Relaxed structures from a DFT study of Li on Zn's site next to a vacancy of O in InGaZnO4 (P2/m)

They can include metastable forms and reference structures, such as a clean host or a free molecule. Learned potentials proposed many of the starting structures, and made any amorphous part.

A periodic cell (Ga24In24LiO95Zn23, net moment 1 μB), relaxed in HSE06:
167
Lattice="-6.6269 -7.6318 8.5523 -6.6422 7.5823 -8.6074 -3.3892 -9.5682 -8.6349" pbc="T T T"
O -9.96 -1.944 -14.947
Ga -8.35 -2.921 -14.748
O -13.344 -5.8 -12.827
O -6.709 -5.767 -12.806
O -8.36 -2.92 -12.801
O -10.006 -0.07 -12.798
O -10.004 -5.776 -12.694
O -11.647 -2.926 -12.693
O -8.314 2.813 -12.662
In -11.675 -4.844 -11.702
In -8.357 -4.83 -11.697
In -10.006 -1.976 -11.682
In -6.698 -1.967 -11.67
In -8.346 0.893 -11.669
O -11.701 -6.758 -10.699
O -6.721 -3.88 -10.673
O -8.366 -1.025 -10.67
O -8.36 -6.732 -10.571
O -10.009 -3.881 -10.567
Zn -11.676 -6.742 -8.719
Zn -5.043 -6.714 -8.693
Zn -6.69 -3.856 -8.69
Zn -8.329 -1.003 -8.683
Ga -13.356 -9.623 -8.647
Ga -6.725 -9.592 -8.628
Ga -8.368 -6.734 -8.638
Ga -10.016 -3.88 -8.632
Ga -5.026 -0.968 -8.59
Ga -6.644 1.84 -8.593
Ga -8.323 4.701 -8.593
O -13.391 -7.734 -8.439
O -6.763 -7.707 -8.407
O -8.41 -4.856 -8.41
O -10.056 -2.001 -8.413
O -6.713 3.728 -8.402
O -9.966 -7.654 -8.309
O -11.612 -4.805 -8.308
O -4.989 -4.777 -8.286
O -6.621 -1.924 -8.291
O -8.268 0.935 -8.299
O -13.376 -9.631 -6.491
O -6.741 -9.607 -6.458
O -15.027 -6.77 -6.489
O -11.691 -1.033 -6.464
O -8.387 -6.744 -6.432
O -10.035 -3.889 -6.435
O -3.41 -3.867 -6.428
O -5.054 -1.012 -6.424
O -6.693 1.84 -6.431
O -8.345 4.692 -6.435
O -9.951 -9.542 -6.344
O -11.599 -6.697 -6.341
O -4.964 -6.671 -6.333
O -13.241 -3.847 -6.345
O -6.629 -3.824 -6.314
O -8.259 -0.96 -6.339
O -9.908 1.89 -6.34
O -4.927 4.77 -6.302
Ga -8.34 -10.522 -6.156
Ga -9.986 -7.664 -6.168
Ga -11.631 -4.817 -6.168
Zn -11.669 -10.546 -6.097
Zn -5.034 -10.522 -6.075
Zn -13.324 -7.694 -6.109
Zn -6.676 -7.671 -6.086
Ga -3.355 -7.646 -6.137
Zn -8.338 -4.813 -6.064
Ga -5.008 -4.791 -6.13
Zn -9.98 -1.942 -6.087
Ga -6.65 -1.936 -6.134
Ga -8.293 0.923 -6.143
Zn -4.985 0.926 -6.055
Zn -3.347 -1.928 -6.042
Zn -6.637 3.775 -6.049
O -8.35 -10.527 -4.209
O -9.996 -7.652 -4.186
O -11.623 -4.832 -4.188
O -5.025 -4.798 -4.183
O -13.287 -1.97 -4.211
O -6.669 -1.95 -4.185
O -8.307 0.917 -4.194
O -9.991 -13.379 -4.105
O -11.642 -10.523 -4.107
O -13.304 -7.68 -4.12
O -6.64 -7.665 -4.091
O -9.957 -1.915 -4.094
O -3.321 -1.917 -4.053
O -11.599 0.92 -4.083
O -4.972 0.933 -4.058
O -8.356 -4.824 -4.032
In -11.674 -12.449 -3.124
In -8.353 -12.437 -3.096
In -10.003 -9.59 -3.084
In -6.674 -9.581 -3.083
In -8.292 -6.75 -3.111
In -11.678 -6.743 -3.116
In -5.006 -6.704 -3.069
In -13.305 -3.867 -3.089
In -9.991 -3.803 -3.115
In -6.665 -3.845 -3.052
In -3.348 -3.831 -3.058
In -11.633 -0.989 -3.081
In -8.307 -0.979 -3.075
In -4.993 -0.978 -3.06
In -1.677 -0.962 -3.053
In -9.957 1.866 -3.076
In -6.638 1.875 -3.068
In -3.319 1.888 -3.08
O -11.702 -14.365 -2.124
O -6.705 -11.493 -2.088
O -8.356 -8.627 -2.089
O -3.371 -5.75 -2.063
O -11.646 -2.926 -2.092
O -5.02 -2.894 -2.06
O -6.667 -0.039 -2.063
O -8.353 -14.339 -1.981
O -10.006 -11.488 -1.979
O -11.652 -8.624 -1.995
O -5.015 -8.611 -1.957
O -13.292 -5.777 -1.999
O -6.678 -5.762 -1.967
O -8.329 -2.898 -1.967
O -9.959 -0.038 -1.957
O -1.68 -2.868 -1.93
O -3.327 -0.011 -1.933
Zn -6.684 -11.466 -0.103
Zn -8.342 -8.577 -0.089
Zn -3.343 -5.737 -0.073
Zn -11.596 -2.939 -0.093
Zn -4.998 -2.883 -0.07
Zn -6.644 -0.03 -0.079
Ga -8.364 -14.342 -0.04
Ga -10.016 -11.481 -0.034
Ga -5.033 -8.606 -0.011
Ga -6.702 -5.763 -0.008
Ga -8.341 -2.923 -0.009
O -11.667 -6.738 0.122
O -8.401 -12.457 0.168
O -10.052 -9.601 0.157
O -5.068 -6.724 0.178
O -6.713 -3.876 0.171
O -8.355 -1.027 0.185
O -1.724 -0.996 0.216
O -9.964 -15.265 0.258
O -6.631 -9.533 0.286
O -8.288 -6.665 0.296
Li -9.978 -5.763 0.29
O -9.912 -3.848 0.295
O -3.286 -3.797 0.314
O -11.566 -0.979 0.281
O -4.937 -0.94 0.317
O -6.684 -5.758 2.156
O -8.329 -2.908 2.158
O -8.254 -8.579 2.255
O -9.904 -5.72 2.29
O -4.915 -2.834 2.273
Ga -6.644 -9.543 2.449
Ga -8.29 -6.687 2.415
Ga -9.934 -3.838 2.412
Zn -8.327 -12.415 2.511
Zn -4.986 -6.678 2.536
Zn -6.631 -3.828 2.542
Ga -3.304 -3.81 2.469
O -8.289 -6.699 4.383
In -6.637 -5.731 5.515
O -6.662 -7.648 6.518
Zn -6.629 -7.64 8.504

A periodic cell (Ga24In24LiO95Zn23, charge +1), relaxed in HSE06:
167
Lattice="-6.6269 -7.6318 8.5523 -6.6422 7.5823 -8.6074 -3.3892 -9.5682 -8.6349" pbc="T T T"
O -9.968 -1.865 -15.017
Ga -8.355 -2.904 -14.74
O -13.322 -5.776 -12.842
O -8.382 -2.898 -12.789
O -9.985 -5.778 -12.676
O -6.646 -5.82 -12.663
O -11.622 -2.896 -12.689
O -10.004 -0.071 -12.67
O -8.318 2.776 -12.67
In -11.675 -4.831 -11.701
In -8.361 -4.822 -11.654
In -6.714 -1.905 -11.675
In -10.016 -1.985 -11.583
In -8.332 0.917 -11.569
O -11.683 -6.753 -10.7
O -6.685 -3.862 -10.699
O -8.33 -6.765 -10.594
O -8.358 -1.021 -10.625
O -10.007 -3.892 -10.544
Zn -3.416 -9.515 -8.66
Zn -11.697 -6.747 -8.714
Zn -6.653 -3.896 -8.692
Ga -13.374 -9.618 -8.645
Ga -6.727 -9.557 -8.627
Ga -8.329 -6.759 -8.627
Ga -10.019 -3.9 -8.597
Zn -8.334 -1.017 -8.638
Ga -5.028 -1.002 -8.588
Ga -6.674 1.872 -8.568
O -6.718 -7.695 -8.472
O -8.394 -4.868 -8.451
O -13.431 -7.734 -8.437
O -10.071 -2.007 -8.409
O -6.705 3.757 -8.374
O -9.964 -7.648 -8.338
Li -5.018 -6.732 -8.324
O -11.636 -4.804 -8.319
O -4.974 -4.81 -8.295
O -6.62 -1.945 -8.298
O -8.279 0.94 -8.292
O -15.158 -6.826 -6.606
O -13.394 -9.607 -6.487
O -8.376 -6.757 -6.472
O -10.038 -3.912 -6.474
O -6.753 -9.598 -6.44
O -9.946 -9.54 -6.389
O -11.621 -6.708 -6.375
O -4.914 -6.719 -6.359
O -13.273 -3.858 -6.367
O -3.398 -3.861 -6.419
O -11.692 -1.038 -6.443
O -8.255 -0.97 -6.354
O -5.048 -1.031 -6.445
O -6.708 1.858 -6.441
O -8.336 4.716 -6.43
O -6.609 -3.838 -6.329
O -9.916 1.888 -6.319
Zn -11.673 -10.51 -6.151
Ga -8.349 -10.528 -6.162
Ga -9.99 -7.661 -6.184
Ga -11.654 -4.823 -6.183
Ga -4.989 -4.812 -6.181
O -4.89 4.769 -6.229
Zn -5.041 -10.5 -6.071
Zn -13.367 -7.669 -6.135
Zn -6.669 -7.664 -6.083
Zn -8.323 -4.824 -6.094
Zn -9.977 -1.967 -6.089
Ga -6.645 -1.957 -6.148
Ga -8.298 0.916 -6.146
Zn -5.01 0.908 -6.094
Zn -3.341 -1.93 -6.034
Zn -6.634 3.791 -6.028
Ga -3.382 -7.65 -5.904
O -8.372 -10.526 -4.208
O -9.996 -7.653 -4.234
O -11.654 -4.823 -4.236
O -5.005 -4.835 -4.205
O -13.291 -1.999 -4.213
O -6.667 -1.959 -4.2
O -8.293 0.894 -4.201
O -11.649 -10.393 -4.149
O -13.341 -7.629 -4.131
O -6.633 -7.636 -4.082
O -8.304 -4.806 -4.105
O -9.936 -1.959 -4.104
O -5.058 0.871 -4.1
O -3.323 -1.916 -4.04
O -11.586 0.894 -4.029
O -10.111 -13.514 -3.873
In -11.673 -12.272 -3.253
In -3.449 1.796 -3.166
In -8.339 -12.412 -3.095
In -6.677 -9.555 -3.101
In -9.991 -9.526 -3.085
In -11.656 -6.714 -3.132
In -8.328 -6.707 -3.108
In -13.301 -3.88 -3.1
In -9.979 -3.88 -3.126
In -6.658 -3.867 -3.117
In -3.35 -3.849 -3.08
In -11.598 -1.056 -3.097
In -8.307 -1.006 -3.081
In -9.903 1.858 -3.112
In -5.036 -6.689 -2.989
In -5.021 -1.023 -3.048
In -1.675 -0.992 -3.027
In -6.657 1.863 -3.045
O -6.694 -11.451 -2.093
O -8.344 -8.605 -2.089
O -10.005 -5.777 -2.1
O -11.624 -2.964 -2.085
O -5.034 -2.932 -2.063
O -8.165 -14.262 -2.034
O -10.034 -11.455 -2.015
O -11.661 -8.593 -1.982
O -13.28 -5.767 -1.96
O -3.382 -5.731 -2.017
O -8.315 -2.916 -1.979
O -6.678 -0.065 -2.045
O -3.35 -0.01 -1.953
O -5.039 -8.606 -1.911
O -6.693 -5.738 -1.933
O -1.692 -2.901 -1.919
O -9.942 -0.064 -1.945
O -10.058 -15.183 -0.462
Ga -8.421 -14.339 -0.102
Ga -10.041 -11.498 -0.053
Zn -6.702 -11.459 -0.103
Zn -8.343 -8.584 -0.106
Zn -9.969 -5.753 -0.134
Zn -11.61 -2.906 -0.107
Ga -8.313 -2.91 -0.079
Zn -5.011 -2.891 -0.079
Zn -6.632 -0.03 -0.059
Ga -5.047 -8.605 0.033
Ga -6.695 -5.744 0.016
Zn -3.361 -5.723 -0.029
Ga -1.688 -2.859 0.026
O -8.42 -12.455 0.137
O -10.036 -9.603 0.155
O -11.675 -6.736 0.203
O -5.088 -6.715 0.212
O -6.734 -3.865 0.233
O -8.368 -1.055 0.234
O -1.737 -0.977 0.211
O -6.663 -9.516 0.34
O -8.29 -6.659 0.346
O -11.585 -0.979 0.318
O -4.919 -0.962 0.324
O -9.882 -3.824 0.366
O -3.299 -3.776 0.363
O -6.687 -5.757 2.216
O -8.258 -8.519 2.368
O -9.892 -5.715 2.409
O -8.317 -2.908 2.373
O -4.961 -2.856 2.356
Zn -8.344 -12.445 2.49
Ga -6.658 -9.549 2.458
Ga -8.272 -6.656 2.548
Ga -9.91 -3.832 2.48
Ga -3.303 -3.795 2.469
Zn -4.987 -6.688 2.592
Zn -6.641 -3.859 2.667
O -8.251 -6.58 4.592
In -6.484 -5.811 5.811
O -6.628 -7.801 6.53

A periodic cell (Ga24In24LiO95Zn23, net moment 1 μB), relaxed in HSE06:
167
Lattice="-6.6269 -7.6318 8.5523 -6.6422 7.5823 -8.6074 -3.3892 -9.5682 -8.6349" pbc="T T T"
O -9.969 -1.875 -14.999
Ga -8.358 -2.9 -14.749
O -13.321 -5.783 -12.845
O -6.694 -5.777 -12.763
O -8.385 -2.901 -12.798
O -9.997 -5.774 -12.69
O -11.626 -2.903 -12.692
O -10.005 -0.072 -12.688
O -8.313 2.778 -12.67
In -11.676 -4.835 -11.702
In -8.367 -4.822 -11.679
In -6.703 -1.941 -11.679
In -10.014 -1.985 -11.6
In -8.329 0.905 -11.588
O -11.686 -6.757 -10.704
O -6.72 -3.87 -10.675
O -8.351 -6.731 -10.572
O -8.353 -1.029 -10.635
O -10.011 -3.891 -10.547
Zn -11.688 -6.746 -8.719
Zn -6.664 -3.895 -8.677
Ga -13.367 -9.609 -8.65
Ga -6.722 -9.56 -8.619
Ga -8.34 -6.749 -8.618
Ga -10.019 -3.895 -8.599
Zn -8.331 -1.019 -8.646
Ga -5.032 -1.007 -8.589
Ga -6.674 1.859 -8.573
O -13.416 -7.728 -8.43
O -6.74 -7.699 -8.44
Li -5.026 -6.725 -8.35
O -8.403 -4.861 -8.414
O -10.066 -2.006 -8.413
O -6.715 3.743 -8.382
O -9.967 -7.649 -8.319
O -11.628 -4.808 -8.317
O -4.981 -4.797 -8.274
O -6.622 -1.942 -8.284
O -8.279 0.935 -8.29
O -15.128 -6.824 -6.565
O -13.382 -9.618 -6.473
O -10.045 -3.899 -6.46
O -6.75 -9.602 -6.437
O -9.957 -9.549 -6.369
O -8.388 -6.751 -6.446
O -11.617 -6.703 -6.358
O -13.262 -3.859 -6.359
O -3.397 -3.866 -6.41
O -11.69 -1.032 -6.445
O -5.052 -1.016 -6.426
O -6.7 1.845 -6.432
O -8.341 4.707 -6.432
O -4.923 -6.711 -6.347
O -6.616 -3.828 -6.313
O -8.261 -0.969 -6.346
O -9.918 1.884 -6.321
O -4.917 4.78 -6.282
Ga -8.349 -10.528 -6.167
Ga -9.994 -7.667 -6.171
Ga -11.647 -4.822 -6.164
Ga -4.996 -4.807 -6.175
Zn -11.674 -10.535 -6.11
Zn -5.039 -10.508 -6.076
Zn -13.355 -7.677 -6.123
Zn -6.674 -7.662 -6.091
Zn -8.332 -4.815 -6.074
Zn -9.982 -1.96 -6.068
Ga -6.646 -1.948 -6.134
Ga -8.298 0.915 -6.137
Zn -3.343 -1.931 -6.044
Zn -4.992 0.92 -6.045
Zn -6.64 3.785 -6.04
Ga -3.381 -7.646 -5.936
O -8.364 -10.527 -4.215
O -10.004 -7.674 -4.221
O -11.647 -4.824 -4.219
O -5.011 -4.824 -4.2
O -13.293 -1.992 -4.223
O -6.663 -1.942 -4.187
O -8.293 0.901 -4.195
O -11.648 -10.505 -4.115
O -13.323 -7.654 -4.121
O -6.642 -7.639 -4.084
O -8.31 -4.796 -4.084
O -9.943 -1.946 -4.085
O -3.321 -1.919 -4.053
O -4.972 0.93 -4.056
O -10.054 -13.458 -3.986
O -11.619 0.921 -4.028
In -11.682 -12.394 -3.128
In -8.34 -12.419 -3.115
In -10.001 -9.565 -3.09
In -6.68 -9.559 -3.104
In -11.652 -6.724 -3.115
In -8.333 -6.713 -3.097
In -13.3 -3.877 -3.105
In -9.978 -3.866 -3.087
In -6.661 -3.852 -3.091
In -3.35 -3.846 -3.084
In -11.617 -1.025 -3.096
In -8.307 -0.998 -3.06
In -4.997 -0.99 -3.055
In -9.927 1.863 -3.105
In -6.635 1.872 -3.053
In -3.341 1.871 -3.054
In -5.034 -6.689 -3.009
In -1.677 -0.983 -3.049
O -6.697 -11.462 -2.098
O -8.353 -8.624 -2.092
O -10.008 -5.783 -2.091
O -11.645 -2.94 -2.088
O -5.022 -2.911 -2.069
O -6.664 -0.048 -2.052
O -8.215 -14.269 -2.026
O -10.012 -11.478 -1.988
O -11.661 -8.62 -1.985
O -13.286 -5.772 -1.967
O -3.376 -5.735 -2.031
O -8.313 -2.903 -1.953
O -9.951 -0.047 -1.951
O -5.034 -8.608 -1.926
O -6.684 -5.743 -1.943
O -1.689 -2.894 -1.928
O -3.331 -0.022 -1.933
O -10.034 -15.196 -0.307
Zn -10.042 -17.144 -0.111
Ga -8.411 -14.345 -0.084
Zn -6.694 -11.471 -0.111
Zn -8.337 -8.606 -0.104
Zn -9.973 -5.762 -0.108
Zn -11.627 -2.894 -0.107
Zn -5.002 -2.883 -0.085
Zn -6.635 -0.024 -0.064
Ga -10.033 -11.507 -0.037
Ga -5.038 -8.607 0.019
Ga -6.684 -5.751 0.009
Zn -3.356 -5.729 -0.043
Ga -8.315 -2.903 -0.014
Ga -1.689 -2.864 0.015
O -8.406 -12.459 0.167
O -10.045 -9.609 0.164
O -11.688 -6.752 0.18
O -5.074 -6.724 0.192
O -6.713 -3.871 0.197
O -8.364 -1.024 0.207
O -1.731 -0.986 0.227
O -6.641 -9.532 0.32
O -8.279 -6.676 0.305
O -9.916 -3.822 0.314
O -3.294 -3.786 0.346
O -11.58 -0.96 0.308
O -4.925 -0.953 0.328
O -6.692 -5.761 2.164
O -8.325 -2.917 2.194
O -8.256 -8.549 2.295
O -9.893 -5.714 2.295
O -4.946 -2.851 2.322
Ga -6.652 -9.552 2.447
Ga -9.933 -3.83 2.447
Zn -8.335 -12.444 2.491
Ga -8.282 -6.675 2.506
Ga -3.304 -3.801 2.464
Zn -5 -6.68 2.599
Zn -6.644 -3.851 2.62
O -8.271 -6.652 4.477
In -6.579 -5.755 5.783
O -6.652 -7.756 6.523

A periodic cell (Ga24In24LiO95Zn23, charge +1), relaxed in HSE06:
167
Lattice="-6.6269 -7.6318 8.5523 -6.6422 7.5823 -8.6074 -3.3892 -9.5682 -8.6349" pbc="T T T"
O -9.957 -1.946 -14.953
O -13.348 -5.798 -12.84
O -6.701 -5.769 -12.811
O -8.366 -2.936 -12.812
O -10.008 -0.076 -12.801
O -10.001 -5.784 -12.713
O -11.639 -2.944 -12.704
O -8.308 2.809 -12.652
In -11.673 -4.857 -11.728
In -8.356 -4.84 -11.723
In -10.008 -1.986 -11.697
In -6.722 -1.998 -11.664
In -8.374 0.884 -11.665
O -11.695 -6.757 -10.704
O -6.736 -3.898 -10.665
O -8.379 -1.038 -10.665
O -8.365 -6.731 -10.582
O -10.007 -3.896 -10.577
Zn -11.672 -6.739 -8.738
Ga -8.372 -6.731 -8.674
Zn -5.043 -6.707 -8.683
Zn -13.315 -3.899 -8.707
Ga -10.014 -3.888 -8.668
Zn -6.696 -3.86 -8.683
Zn -8.325 -1.007 -8.68
Ga -13.353 -9.624 -8.647
Ga -6.735 -9.597 -8.619
Ga -5.028 -0.963 -8.595
Ga -6.634 1.832 -8.604
Ga -8.324 4.698 -8.592
O -13.38 -7.725 -8.419
O -6.783 -7.698 -8.385
O -8.425 -4.867 -8.372
O -10.057 -2.025 -8.388
O -6.706 3.721 -8.438
O -9.96 -7.631 -8.268
O -11.59 -4.812 -8.267
O -4.994 -4.767 -8.275
O -6.614 -1.93 -8.297
O -8.263 0.938 -8.317
O -13.373 -9.65 -6.508
O -6.741 -9.623 -6.468
O -15.038 -6.76 -6.499
O -11.705 -1.02 -6.479
O -6.681 1.835 -6.453
O -3.411 -3.857 -6.421
O -8.247 -0.951 -6.357
O -5.053 -1.01 -6.432
O -9.909 1.887 -6.355
O -8.337 4.68 -6.449
O -9.955 -9.518 -6.29
O -11.603 -6.7 -6.254
O -8.379 -6.747 -6.311
O -4.958 -6.664 -6.344
O -13.218 -3.859 -6.293
O -10.032 -3.88 -6.319
O -6.643 -3.827 -6.289
O -4.921 4.761 -6.317
Ga -14.978 -10.562 -6.21
Zn -13.345 -7.709 -6.161
Ga -8.288 0.929 -6.156
Zn -11.667 -10.549 -6.084
Ga -8.347 -10.519 -6.146
Zn -5.03 -10.531 -6.086
Zn -6.654 -7.686 -6.124
Ga -9.982 -7.648 -6.148
Ga -3.357 -7.646 -6.142
Ga -11.614 -4.821 -6.147
Ga -5.011 -4.786 -6.123
Zn -9.98 -1.914 -6.132
Ga -6.648 -1.934 -6.128
Zn -6.63 3.768 -6.068
Zn -8.341 -4.814 -6.046
Zn -3.347 -1.919 -6.034
Zn -4.982 0.923 -6.048
O -8.35 -10.521 -4.195
O -13.392 -7.738 -4.168
O -5.04 -4.801 -4.174
O -13.279 -1.971 -4.199
O -6.678 -1.953 -4.177
O -8.302 0.935 -4.207
O -9.997 -13.375 -4.098
O -11.643 -10.519 -4.093
O -6.559 -7.723 -4.124
O -10.005 -7.588 -4.093
O -11.57 -4.873 -4.1
O -9.962 -1.811 -4.133
O -11.61 0.943 -4.084
O -4.967 0.929 -4.058
O -3.322 -1.914 -4.048
O -8.423 -4.861 -3.948
In -11.794 -6.813 -3.226
In -8.19 -6.814 -3.216
In -9.992 -3.679 -3.225
In -11.675 -12.449 -3.112
In -8.354 -12.438 -3.094
In -10.003 -9.591 -3.055
In -6.654 -9.612 -3.073
In -4.987 -6.713 -3.057
In -13.305 -3.866 -3.067
In -3.352 -3.828 -3.059
In -11.645 -0.955 -3.073
In -4.993 -0.978 -3.052
In -8.299 -0.944 -3.072
In -9.96 1.876 -3.085
In -6.635 1.877 -3.089
In -3.314 1.884 -3.086
In -6.673 -3.846 -3.026
In -1.68 -0.961 -3.044
O -11.713 -14.364 -2.113
O -6.691 -11.514 -2.083
O -8.336 -8.611 -2.102
O -3.373 -5.743 -2.057
O -11.618 -2.918 -2.112
O -5.023 -2.892 -2.056
O -6.663 -0.019 -2.059
O -8.347 -14.332 -1.973
O -10.005 -11.489 -1.969
O -11.673 -8.606 -2.015
O -13.278 -5.806 -2.023
O -6.69 -5.79 -1.991
O -8.357 -2.882 -1.994
O -9.959 -0.018 -1.954
O -5.006 -8.631 -1.948
O -1.681 -2.87 -1.93
O -3.332 -0.006 -1.923
Zn -8.334 -8.58 -0.089
Zn -3.348 -5.736 -0.063
Zn -11.586 -2.942 -0.103
Zn -5.009 -2.877 -0.063
Zn -6.65 -0.014 -0.077
Ga -8.367 -14.333 -0.035
Ga -10.016 -11.475 -0.022
Ga -5.04 -8.614 -0.004
Ga -6.712 -5.771 -0.015
Ga -8.347 -2.922 -0.02
O -10.052 -9.592 0.132
O -11.645 -6.731 0.09
O -6.724 -3.882 0.125
O -8.395 -12.446 0.18
O -5.077 -6.728 0.158
O -8.346 -1.025 0.173
O -1.729 -0.998 0.214
O -9.965 -15.264 0.252
O -6.635 -9.555 0.291
O -8.299 -6.668 0.281
Li -9.976 -5.769 0.342
O -9.908 -3.864 0.275
O -3.294 -3.792 0.315
O -11.566 -0.983 0.268
O -4.959 -0.931 0.328
O -6.69 -5.752 2.139
O -8.326 -2.907 2.144
O -8.25 -8.581 2.256
O -9.9 -5.723 2.297
O -4.927 -2.832 2.272
Ga -8.285 -6.691 2.422
Ga -9.928 -3.84 2.41
Zn -8.326 -12.411 2.519
Ga -6.641 -9.548 2.462
Zn -4.993 -6.669 2.537
Ga -3.308 -3.809 2.454
Zn -6.636 -3.83 2.552
O -8.285 -6.7 4.386
In -6.642 -5.721 5.53
O -6.67 -7.64 6.524
Zn -6.634 -7.639 8.51

A periodic cell (Ga24In24LiO95Zn23, charge -1), relaxed in HSE06:
167
Lattice="-6.6269 -7.6318 8.5523 -6.6422 7.5823 -8.6074 -3.3892 -9.5682 -8.6349" pbc="T T T"
O -9.963 -1.942 -14.941
Ga -8.347 -2.911 -14.74
O -13.344 -5.805 -12.819
O -6.712 -5.767 -12.806
O -8.353 -2.903 -12.795
O -10.003 -0.062 -12.796
O -10.009 -5.772 -12.688
O -11.656 -2.911 -12.686
O -8.322 2.815 -12.67
In -11.679 -4.835 -11.69
In -8.355 -4.82 -11.693
In -10.005 -1.964 -11.678
In -6.674 -1.937 -11.666
In -8.318 0.901 -11.665
O -11.704 -6.758 -10.699
O -6.714 -3.868 -10.678
O -8.361 -1.017 -10.672
O -8.359 -6.731 -10.577
O -10.008 -3.873 -10.571
Zn -11.678 -6.744 -8.707
Zn -5.042 -6.721 -8.7
Zn -6.687 -3.854 -8.693
Zn -8.336 -1.004 -8.683
Ga -13.358 -9.619 -8.646
Ga -6.719 -9.588 -8.636
Ga -8.366 -6.737 -8.633
Ga -10.018 -3.877 -8.624
Ga -5.028 -0.975 -8.586
Ga -6.657 1.845 -8.584
O -13.398 -7.738 -8.466
O -6.754 -7.711 -8.432
O -8.404 -4.852 -8.435
O -10.056 -1.994 -8.436
O -6.719 3.734 -8.367
O -9.964 -7.666 -8.34
O -11.622 -4.798 -8.34
O -4.985 -4.787 -8.299
O -6.629 -1.92 -8.286
O -8.275 0.93 -8.281
O -13.377 -9.608 -6.479
O -6.744 -9.591 -6.456
O -15.014 -6.781 -6.482
O -8.391 -6.746 -6.487
O -10.039 -3.896 -6.488
O -11.679 -1.049 -6.454
O -9.949 -9.568 -6.397
O -11.597 -6.697 -6.402
O -3.409 -3.878 -6.434
O -13.265 -3.838 -6.4
O -5.056 -1.015 -6.419
O -6.704 1.84 -6.413
O -8.354 4.702 -6.423
O -4.971 -6.679 -6.328
O -6.615 -3.822 -6.343
O -8.273 -0.973 -6.325
O -9.909 1.891 -6.328
O -4.931 4.779 -6.288
Ga -8.336 -10.526 -6.165
Ga -9.988 -7.679 -6.181
Ga -11.647 -4.813 -6.181
Zn -11.672 -10.544 -6.105
Zn -5.04 -10.513 -6.066
Ga -3.353 -7.644 -6.131
Zn -8.336 -4.813 -6.073
Ga -5.007 -4.796 -6.134
Ga -6.654 -1.939 -6.137
Ga -8.3 0.913 -6.131
Zn -4.99 0.926 -6.062
Zn -13.301 -7.678 -6.045
Zn -6.697 -7.658 -6.043
Zn -9.983 -1.974 -6.034
Zn -3.348 -1.937 -6.05
Zn -6.644 3.78 -6.044
O -9.992 -7.716 -4.256
O -11.684 -4.795 -4.257
O -8.348 -10.534 -4.222
O -5.012 -4.797 -4.191
O -13.295 -1.968 -4.224
O -6.662 -1.948 -4.19
O -8.314 0.899 -4.184
O -9.989 -13.382 -4.111
O -11.644 -10.529 -4.119
O -13.23 -7.632 -4.068
O -6.697 -7.625 -4.059
O -8.296 -4.792 -4.091
O -9.955 -1.999 -4.053
O -3.321 -1.922 -4.059
O -11.592 0.897 -4.081
O -4.976 0.934 -4.059
In -11.674 -12.447 -3.13
In -8.353 -12.435 -3.098
In -10.004 -9.582 -3.112
In -6.693 -9.554 -3.085
In -5.026 -6.697 -3.073
In -13.303 -3.872 -3.11
In -6.665 -3.85 -3.071
In -3.347 -3.837 -3.059
In -11.623 -1.024 -3.085
In -8.318 -1.015 -3.07
In -4.995 -0.981 -3.066
In -1.675 -0.966 -3.061
In -9.957 1.854 -3.067
In -6.643 1.87 -3.061
In -3.322 1.889 -3.08
In -11.548 -6.664 -2.992
In -8.4 -6.69 -3.033
In -9.997 -3.942 -3.02
O -11.696 -14.368 -2.133
O -6.713 -11.48 -2.091
O -8.371 -8.638 -2.082
O -3.371 -5.756 -2.066
O -11.671 -2.931 -2.076
O -5.02 -2.9 -2.065
O -6.673 -0.054 -2.065
O -8.359 -14.344 -1.99
O -10.007 -11.486 -1.988
O -11.638 -8.642 -1.974
O -5.018 -8.599 -1.962
O -13.311 -5.755 -1.972
O -9.962 -0.054 -1.956
O -6.671 -5.747 -1.949
O -8.312 -2.914 -1.946
O -1.681 -2.869 -1.931
O -3.323 -0.016 -1.943
Zn -6.693 -11.455 -0.102
Zn -8.348 -8.574 -0.096
Zn -3.34 -5.74 -0.08
Zn -11.604 -2.935 -0.091
Zn -4.992 -2.89 -0.078
Zn -6.64 -0.043 -0.077
Ga -8.362 -14.349 -0.045
Ga -10.017 -11.486 -0.046
Ga -5.025 -8.604 -0.016
Ga -6.696 -5.761 -0.007
Ga -8.339 -2.925 -0.003
Ga -1.682 -2.879 0.011
O -11.685 -6.743 0.146
O -8.408 -12.468 0.154
O -10.051 -9.609 0.178
O -5.062 -6.725 0.194
Li -9.983 -5.76 0.248
O -6.706 -3.874 0.203
O -8.364 -1.029 0.192
O -1.722 -0.995 0.217
O -9.963 -15.267 0.262
O -6.629 -9.514 0.279
O -8.282 -6.662 0.307
O -9.918 -3.838 0.311
O -3.28 -3.802 0.313
O -11.566 -0.975 0.295
O -4.919 -0.951 0.303
O -6.68 -5.765 2.169
O -8.331 -2.909 2.165
O -8.258 -8.578 2.253
O -9.908 -5.719 2.288
O -4.908 -2.838 2.271
Ga -6.647 -9.541 2.438
Ga -8.294 -6.686 2.408
Ga -9.94 -3.836 2.41
Zn -8.328 -12.421 2.505
Zn -4.983 -6.69 2.537
Zn -6.629 -3.829 2.534
Ga -3.302 -3.812 2.479
O -8.293 -6.7 4.379
In -6.633 -5.741 5.502
O -6.657 -7.655 6.513
Zn -6.626 -7.64 8.498
